Relaxed structures: P63/mmc MoTe2(0001) on Pnma GeSe(100)

8 cells of MoTe2(0001) on 5 of GeSe(100), with [1-100] along [011]; the film is strained by +2.9% and −3.4% in the plane and +0.5% along its normal. The learned potential PET-MAD placed the film on the substrate, for up to three pairs of terminations. DFT then relaxed up to 6 Å on each side of the interface, with the rest of the substrate held and the rest of the film rigid, and the same atoms of each slab alone.

The interface (50 Ge, 32 Mo, 50 Se and 64 Te atoms), relaxed in r2SCAN+rVV10:
196
Lattice="3.7854 4.5711 0 -11.3563 9.1422 0 0 0 67.2" pbc="T T F"
Ge -0.952 2.819 7.052
Ge -8.523 7.391 7.052
Ge -4.738 7.391 7.052
Ge -0.952 7.391 7.052
Ge -8.523 11.962 7.052
Se -2.842 4.536 7.263
Se 0.943 4.536 7.263
Se -10.413 9.107 7.263
Se -6.628 9.107 7.263
Se -2.842 9.107 7.263
Se -0.948 2.262 9.524
Se -4.734 6.833 9.524
Se -0.948 6.833 9.524
Se -8.519 11.404 9.524
Se -4.734 11.404 9.524
Ge -2.842 5.123 9.74
Ge 0.944 5.123 9.74
Ge -10.412 9.694 9.74
Ge -6.627 9.694 9.74
Ge -2.842 9.694 9.74
Ge -4.732 4.04 12.568
Ge -0.946 4.04 12.568
Ge 2.839 4.04 12.568
Ge -8.517 8.611 12.568
Ge -4.732 8.611 12.568
Se -2.839 2.337 12.836
Se 0.946 2.337 12.836
Se -6.625 6.908 12.836
Se -2.839 6.908 12.836
Se -6.625 11.479 12.836
Se -4.732 4.623 15.064
Se -0.946 4.623 15.064
Se 2.839 4.623 15.064
Se -8.517 9.194 15.064
Se -4.732 9.194 15.064
Ge 0.946 1.754 15.332
Ge -6.625 6.325 15.332
Ge -2.839 6.325 15.332
Ge 0.946 6.325 15.332
Ge -6.625 10.896 15.332
Ge -0.946 2.817 18.02
Ge -8.517 7.388 18.02
Ge -4.732 7.388 18.02
Ge -0.946 7.388 18.02
Ge -8.517 11.959 18.02
Se -2.839 4.519 18.288
Se 0.946 4.519 18.288
Se -10.41 9.091 18.288
Se -6.625 9.091 18.288
Se -2.839 9.091 18.288
Se -0.946 2.234 20.516
Se -4.732 6.805 20.516
Se -0.946 6.805 20.516
Se -8.517 11.376 20.516
Se -4.732 11.376 20.516
Ge -2.839 5.102 20.784
Ge 0.946 5.103 20.784
Ge -10.41 9.674 20.784
Ge -6.625 9.674 20.784
Ge -2.839 9.674 20.784
Ge -4.732 4.04 23.472
Ge -0.946 4.04 23.472
Ge 2.839 4.04 23.472
Ge -8.517 8.611 23.472
Ge -4.732 8.611 23.472
Se -2.839 2.337 23.74
Se 0.946 2.337 23.74
Se -6.625 6.908 23.74
Se -2.839 6.908 23.74
Se -6.625 11.479 23.74
Se -4.732 4.623 25.968
Se -0.946 4.623 25.968
Se 2.839 4.623 25.968
Se -8.517 9.194 25.968
Se -4.732 9.194 25.968
Ge 0.946 1.754 26.236
Ge -6.625 6.325 26.236
Ge -2.839 6.325 26.236
Ge 0.946 6.325 26.236
Ge -6.625 10.896 26.236
Ge -0.972 2.8 29.036
Ge -4.735 7.45 29.001
Ge -8.525 11.964 29.049
Ge -8.521 7.442 29.052
Ge -0.973 7.391 29.055
Se -2.858 4.523 29.201
Se 0.923 4.516 29.219
Se -10.437 9.124 29.282
Se -2.833 9.137 29.287
Se -6.628 9.16 29.258
Se -1 2.254 31.547
Se -8.515 6.891 31.546
Se -4.725 6.872 31.479
Se -0.96 6.79 31.552
Se -8.534 11.398 31.556
Ge -2.882 5.096 31.672
Ge 0.923 5.058 31.705
Ge -6.607 9.709 31.742
Ge -10.438 9.698 31.767
Ge -2.836 9.746 31.759
Te 0.441 2.203 35.163
Te -2.409 4.486 35.185
Te 0.899 5.641 35.183
Te -5.264 6.76 35.189
Te -1.949 7.916 35.175
Te -8.094 9.052 35.164
Te -4.78 10.184 35.181
Te -7.611 12.483 35.162
Mo -0.377 4.081 36.967
Mo 2.936 5.23 36.958
Mo -3.226 6.369 36.975
Mo 0.08 7.518 36.974
Mo -6.075 8.652 36.973
Mo -2.759 9.787 36.982
Mo -8.899 10.939 36.961
Mo -5.591 12.08 36.964
Te 0.434 2.197 38.76
Te -2.406 4.483 38.766
Te 0.908 5.628 38.76
Te -5.257 6.768 38.771
Te -1.942 7.909 38.777
Te -8.098 9.055 38.764
Te -4.789 10.197 38.769
Te -7.617 12.485 38.757
Te -0.399 4.06 42.268
Te 2.914 5.203 42.268
Te -3.238 6.346 42.268
Te 0.075 7.489 42.268
Te -6.077 8.632 42.268
Te -2.765 9.774 42.268
Te -8.916 10.917 42.268
Te -5.604 12.06 42.268
Mo 0.41 2.175 44.069
Mo -2.429 4.46 44.069
Mo 0.883 5.603 44.069
Mo -5.268 6.746 44.069
Mo -1.956 7.888 44.069
Mo -8.107 9.031 44.069
Mo -4.795 10.174 44.069
Mo -7.634 12.46 44.069
Te -0.397 4.062 45.871
Te 2.915 5.205 45.871
Te -3.236 6.348 45.871
Te 0.076 7.491 45.871
Te -6.075 8.633 45.871
Te -2.763 9.776 45.871
Te -8.914 10.919 45.871
Te -5.602 12.062 45.871
Te 0.417 2.176 49.426
Te -2.422 4.462 49.426
Te 0.891 5.605 49.426
Te -5.261 6.747 49.426
Te -1.949 7.89 49.426
Te -8.1 9.033 49.426
Te -4.788 10.176 49.426
Te -7.627 12.461 49.426
Mo -0.39 4.062 51.227
Mo 2.922 5.205 51.227
Mo -3.23 6.348 51.227
Mo 0.083 7.491 51.227
Mo -6.069 8.633 51.227
Mo -2.756 9.776 51.227
Mo -8.908 10.919 51.227
Mo -5.595 12.062 51.227
Te 0.416 2.177 53.026
Te -2.423 4.463 53.026
Te 0.889 5.606 53.026
Te -5.262 6.748 53.026
Te -1.95 7.891 53.026
Te -8.101 9.034 53.026
Te -4.789 10.177 53.026
Te -7.628 12.462 53.026
Te -0.421 4.05 56.543
Te 2.891 5.193 56.543
Te -3.26 6.335 56.543
Te 0.052 7.478 56.543
Te -6.099 8.621 56.543
Te -2.787 9.764 56.543
Te -8.938 10.906 56.543
Te -5.626 12.049 56.543
Mo 0.39 2.165 58.341
Mo -2.449 4.45 58.341
Mo 0.863 5.593 58.341
Mo -5.288 6.736 58.341
Mo -1.976 7.879 58.341
Mo -8.127 9.021 58.341
Mo -4.815 10.164 58.341
Mo -7.654 12.45 58.341
Te -0.419 4.053 60.138
Te 2.893 5.196 60.138
Te -3.258 6.339 60.138
Te 0.054 7.482 60.138
Te -6.097 8.624 60.138
Te -2.785 9.767 60.138
Te -8.937 10.91 60.138
Te -5.624 12.053 60.138

The strained slab of P63/mmc MoTe2(0001) alone (32 Mo and 64 Te atoms), relaxed in r2SCAN+rVV10:
96
Lattice="3.7854 4.5711 0 -11.3563 9.1422 0 0 0 38.4" pbc="T T F"
Te 0.412 2.201 6.72
Te -2.427 4.486 6.721
Te 0.886 5.629 6.72
Te -5.266 6.772 6.72
Te -1.954 7.915 6.721
Te -8.105 9.058 6.721
Te -4.793 10.201 6.721
Te -7.631 12.486 6.721
Mo -0.398 4.09 8.516
Mo 2.915 5.233 8.516
Mo -3.237 6.375 8.516
Mo 0.076 7.518 8.515
Mo -6.075 8.661 8.516
Mo -2.763 9.804 8.516
Mo -8.914 10.947 8.516
Mo -5.602 12.09 8.516
Te 0.412 2.202 10.313
Te -2.427 4.487 10.313
Te 0.885 5.631 10.313
Te -5.267 6.773 10.313
Te -1.953 7.915 10.313
Te -8.105 9.059 10.313
Te -4.793 10.202 10.313
Te -7.632 12.488 10.313
Te -0.42 4.084 13.811
Te 2.892 5.226 13.811
Te -3.259 6.369 13.811
Te 0.053 7.512 13.811
Te -6.098 8.655 13.811
Te -2.786 9.797 13.811
Te -8.937 10.94 13.811
Te -5.625 12.083 13.811
Mo 0.389 2.198 15.611
Mo -2.45 4.483 15.611
Mo 0.862 5.626 15.611
Mo -5.289 6.769 15.611
Mo -1.977 7.912 15.611
Mo -8.128 9.054 15.611
Mo -4.816 10.197 15.611
Mo -7.655 12.483 15.611
Te -0.419 4.085 17.413
Te 2.894 5.228 17.413
Te -3.258 6.371 17.413
Te 0.055 7.514 17.413
Te -6.097 8.657 17.413
Te -2.784 9.799 17.413
Te -8.936 10.942 17.413
Te -5.623 12.085 17.413
Te 0.396 2.2 20.969
Te -2.443 4.485 20.969
Te 0.869 5.628 20.969
Te -5.282 6.771 20.969
Te -1.97 7.913 20.969
Te -8.121 9.056 20.969
Te -4.809 10.199 20.969
Te -7.648 12.485 20.969
Mo -0.412 4.086 22.769
Mo 2.901 5.228 22.769
Mo -3.251 6.371 22.769
Mo 0.061 7.514 22.769
Mo -6.09 8.657 22.769
Mo -2.778 9.8 22.769
Mo -8.929 10.942 22.769
Mo -5.617 12.085 22.769
Te 0.395 2.201 24.569
Te -2.444 4.486 24.569
Te 0.868 5.629 24.569
Te -5.284 6.772 24.569
Te -1.971 7.915 24.569
Te -8.123 9.057 24.569
Te -4.81 10.2 24.569
Te -7.649 12.486 24.569
Te -0.443 4.073 28.085
Te 2.87 5.216 28.085
Te -3.282 6.359 28.085
Te 0.031 7.501 28.085
Te -6.121 8.644 28.085
Te -2.808 9.787 28.085
Te -8.96 10.93 28.085
Te -5.647 12.072 28.085
Mo 0.369 2.188 29.884
Mo -2.47 4.473 29.884
Mo 0.842 5.616 29.884
Mo -5.309 6.759 29.884
Mo -1.997 7.902 29.884
Mo -8.148 9.044 29.884
Mo -4.836 10.187 29.884
Mo -7.675 12.473 29.884
Te -0.441 4.077 31.68
Te 2.872 5.219 31.68
Te -3.28 6.362 31.68
Te 0.033 7.505 31.68
Te -6.119 8.648 31.68
Te -2.806 9.79 31.68
Te -8.958 10.933 31.68
Te -5.646 12.076 31.68
